Relaxed structures: Immm Rb2PtS2(001) on Cmc21 Y3GaO6(110)

3 cells of Rb2PtS2(001) on 2 of Y3GaO6(110), with [010] along [1-10]; the film is strained by −1.2% and −2.6% in the plane and +1.3% along its normal. The learned potential PET-MAD placed the film on the substrate, for up to three pairs of terminations. DFT then relaxed up to 6 Å on each side of the interface, with the rest of the substrate held and the rest of the film rigid, and the same atoms of each slab alone.

The interface (12 Ga, 72 O, 15 Pt, 30 Rb, 30 S and 36 Y atoms), relaxed in r2SCAN+rVV10:
195
Lattice="0 7.0733 0 -10.7917 0 0 0 0 60.48" pbc="T T F"
O -9.279 6.769 7.804
O -3.883 6.769 7.804
O -9.419 2.819 8.047
O -4.023 2.819 8.047
Y -8.536 4.748 8.085
Y -3.14 4.748 8.085
Ga -8.586 1.254 8.536
Ga -3.191 1.254 8.536
O -6.8 1.378 8.866
O -1.404 1.378 8.866
O -6.862 4.736 9.349
O -1.466 4.736 9.349
Y -5.616 6.663 9.461
Y -0.22 6.663 9.461
O -9.616 4.93 9.907
O -4.22 4.93 9.907
Y -5.439 3.001 9.994
Y -0.043 3.001 9.994
O -9.523 1.089 10.225
O -4.128 1.089 10.225
O -6.798 6.801 11.358
O -1.402 6.801 11.358
Y -8.102 4.803 11.522
Y -2.706 4.803 11.522
O -6.875 2.923 11.731
O -1.479 2.923 11.731
O -9.578 3.186 12.031
O -4.182 3.186 12.031
Y -8.356 1.34 12.132
Y -2.96 1.34 12.132
O -9.396 6.394 12.747
O -4 6.394 12.747
Ga -5.814 6.576 12.908
Ga -0.419 6.576 12.908
O -6.783 5.096 13.512
O -1.387 5.096 13.512
Y -5.646 3.146 13.636
Y -0.25 3.146 13.636
O -6.591 0.837 13.972
O -1.195 0.837 13.972
O -9.289 1.512 14.511
O -3.893 1.512 14.511
Y -8.344 6.276 14.847
Y -2.948 6.276 14.847
O -9.481 4.327 14.971
O -4.085 4.327 14.971
Ga -8.512 2.847 15.575
Ga -3.117 2.847 15.575
O -6.692 3.04 15.729
O -1.296 3.04 15.729
Y -5.646 1.023 16.299
Y -0.25 1.023 16.299
O -6.874 6.235 16.467
O -1.478 6.235 16.467
O -9.572 6.527 16.699
O -4.176 6.527 16.699
Y -5.396 4.613 16.983
Y 0 4.613 16.983
O -9.481 2.587 17.152
O -4.085 2.587 17.152
O -6.783 1.337 18.226
O -1.387 1.337 18.226
Y -8.094 6.385 18.396
Y -2.698 6.385 18.396
O -6.874 4.471 18.68
O -1.478 4.471 18.68
O -9.572 4.762 18.912
O -4.176 4.762 18.912
Y -8.344 2.901 19.08
Y -2.948 2.901 19.08
O -9.39 0.884 19.65
O -3.994 0.884 19.65
Ga -5.814 1.077 19.804
Ga -0.419 1.077 19.804
O -6.783 6.67 20.408
O -1.387 6.67 20.408
Y -5.646 4.721 20.532
Y -0.25 4.721 20.532
O -6.591 2.412 20.868
O -1.195 2.412 20.868
O -9.289 3.087 21.406
O -3.893 3.087 21.406
Y -8.344 0.778 21.743
Y -2.948 0.778 21.743
O -9.481 5.902 21.867
O -4.085 5.902 21.867
Ga -8.507 4.432 22.445
Ga -3.113 4.432 22.453
O -6.693 4.615 22.621
O -1.299 4.614 22.62
Y -5.633 2.567 23.151
Y -0.249 2.571 23.162
O -6.859 0.717 23.332
O -1.472 0.723 23.335
O -9.564 0.999 23.645
O -4.166 0.994 23.664
Y -5.391 6.183 23.911
Y -0.011 6.19 23.902
O -9.493 4.197 24.008
O -4.084 4.2 24.024
O -6.808 2.884 25.004
O -1.399 2.867 25.042
Y -8.088 0.906 25.349
Y -2.696 0.904 25.391
O -6.884 6.085 25.525
O -1.489 6.091 25.524
Y -8.269 4.407 25.854
Y -2.854 4.407 25.897
O -9.547 6.271 26.064
O -4.157 6.263 26.127
O -9.366 2.556 26.527
O -3.996 2.573 26.553
Ga -5.811 2.709 26.576
Ga -0.384 2.69 26.611
O -6.61 1.17 27.195
O -1.205 1.151 27.219
O -6.537 4.151 27.497
O -1.093 4.171 27.488
Y -5.827 6.245 27.489
Y -0.353 6.254 27.487
Rb -8.216 2.381 29.119
Rb -4.538 2.432 29.361
Rb -1.158 2.387 29.609
S -10.051 6.958 30.235
S -6.395 6.984 30.372
S -2.865 7.058 30.748
Pt -8.232 5.561 30.817
Pt -4.642 5.562 31.019
Pt -1.044 5.589 30.982
S -10.006 4.113 31.317
S -6.471 4.087 31.349
S -2.838 4.145 31.549
Rb -8.242 1.789 32.794
Rb -4.671 1.905 32.954
Rb -1.022 1.91 33.003
Rb -10.026 5.555 34.121
Rb -6.429 5.561 34.123
Rb -2.835 5.647 34.213
S -8.229 0.51 36.012
S -4.632 0.51 36.012
S -1.035 0.51 36.012
Pt -10.028 2.037 36.012
Pt -6.43 2.037 36.012
Pt -2.833 2.037 36.012
S -8.229 3.564 36.012
S -4.632 3.564 36.012
S -1.035 3.564 36.012
Rb -10.027 5.574 37.933
Rb -6.43 5.574 37.933
Rb -2.833 5.574 37.933
Rb -8.229 2.037 39.05
Rb -4.631 2.037 39.05
Rb -1.034 2.037 39.05
S -10.028 0.028 40.972
S -6.431 0.028 40.972
S -2.833 0.028 40.972
S -10.028 4.047 40.972
S -6.431 4.047 40.972
S -2.833 4.047 40.972
Pt -8.229 5.574 40.972
Pt -4.632 5.574 40.972
Pt -1.034 5.574 40.972
Rb -8.229 2.037 42.893
Rb -4.631 2.037 42.893
Rb -1.034 2.037 42.893
Rb -10.027 5.574 44.01
Rb -6.43 5.574 44.01
Rb -2.833 5.574 44.01
S -8.229 0.51 45.932
S -4.632 0.51 45.932
S -1.035 0.51 45.932
Pt -10.028 2.037 45.932
Pt -6.43 2.037 45.932
Pt -2.833 2.037 45.932
S -8.229 3.564 45.932
S -4.632 3.564 45.932
S -1.035 3.564 45.932
Rb -10.026 5.573 47.869
Rb -6.429 5.573 47.869
Rb -2.832 5.573 47.869
Rb -8.236 2.036 48.932
Rb -4.638 2.036 48.932
Rb -1.041 2.036 48.932
S -10.034 0.027 50.909
S -6.437 0.027 50.909
S -2.84 0.027 50.909
S -10.036 4.05 50.905
S -6.439 4.05 50.905
S -2.842 4.05 50.905
Pt -8.236 5.576 50.908
Pt -4.639 5.576 50.908
Pt -1.042 5.576 50.908
Rb -8.232 2.043 52.645
Rb -4.635 2.043 52.645
Rb -1.037 2.043 52.645

The strained slab of Immm Rb2PtS2(001) alone (15 Pt, 30 Rb and 30 S atoms), relaxed in r2SCAN+rVV10:
75
Lattice="0 7.0733 0 -10.7917 0 0 0 0 38.4" pbc="T T F"
Rb -8.229 2.066 7.557
Rb -4.629 2.066 7.555
Rb -1.033 2.066 7.558
Pt -8.227 5.599 9.237
Pt -4.63 5.6 9.236
Pt -1.033 5.599 9.238
S -10.026 0.051 9.257
S -6.429 0.051 9.253
S -2.832 0.051 9.254
S -10.026 4.075 9.263
S -6.429 4.074 9.259
S -2.832 4.074 9.26
Rb -8.226 2.06 11.242
Rb -4.63 2.06 11.243
Rb -1.034 2.06 11.243
Rb -10.017 5.599 12.288
Rb -6.424 5.599 12.285
Rb -2.824 5.598 12.285
S -8.22 0.535 14.237
S -4.623 0.535 14.237
S -1.026 0.535 14.237
Pt -10.018 2.062 14.237
Pt -6.421 2.062 14.237
Pt -2.824 2.062 14.237
S -8.22 3.589 14.237
S -4.623 3.589 14.237
S -1.026 3.589 14.237
Rb -10.018 5.599 16.159
Rb -6.421 5.599 16.159
Rb -2.824 5.599 16.159
Rb -8.22 2.062 17.276
Rb -4.622 2.062 17.276
Rb -1.025 2.062 17.276
S -10.019 0.053 19.197
S -6.421 0.053 19.197
S -2.824 0.053 19.197
S -10.019 4.072 19.197
S -6.421 4.072 19.197
S -2.824 4.072 19.197
Pt -8.22 5.599 19.197
Pt -4.622 5.599 19.197
Pt -1.025 5.599 19.197
Rb -8.22 2.062 21.119
Rb -4.622 2.062 21.119
Rb -1.025 2.062 21.119
Rb -10.018 5.599 22.235
Rb -6.421 5.599 22.235
Rb -2.824 5.599 22.235
S -8.22 0.535 24.157
S -4.623 0.535 24.157
S -1.026 0.535 24.157
Pt -10.018 2.062 24.157
Pt -6.421 2.062 24.157
Pt -2.824 2.062 24.157
S -8.22 3.589 24.157
S -4.623 3.589 24.157
S -1.026 3.589 24.157
Rb -10.017 5.598 26.094
Rb -6.42 5.598 26.094
Rb -2.822 5.598 26.094
Rb -8.226 2.061 27.157
Rb -4.629 2.061 27.157
Rb -1.032 2.061 27.157
S -10.025 0.052 29.134
S -6.428 0.052 29.134
S -2.83 0.052 29.134
S -10.027 4.075 29.13
S -6.43 4.075 29.13
S -2.832 4.075 29.13
Pt -8.227 5.601 29.133
Pt -4.63 5.601 29.133
Pt -1.033 5.601 29.133
Rb -8.223 2.068 30.87
Rb -4.625 2.068 30.87
Rb -1.028 2.068 30.87
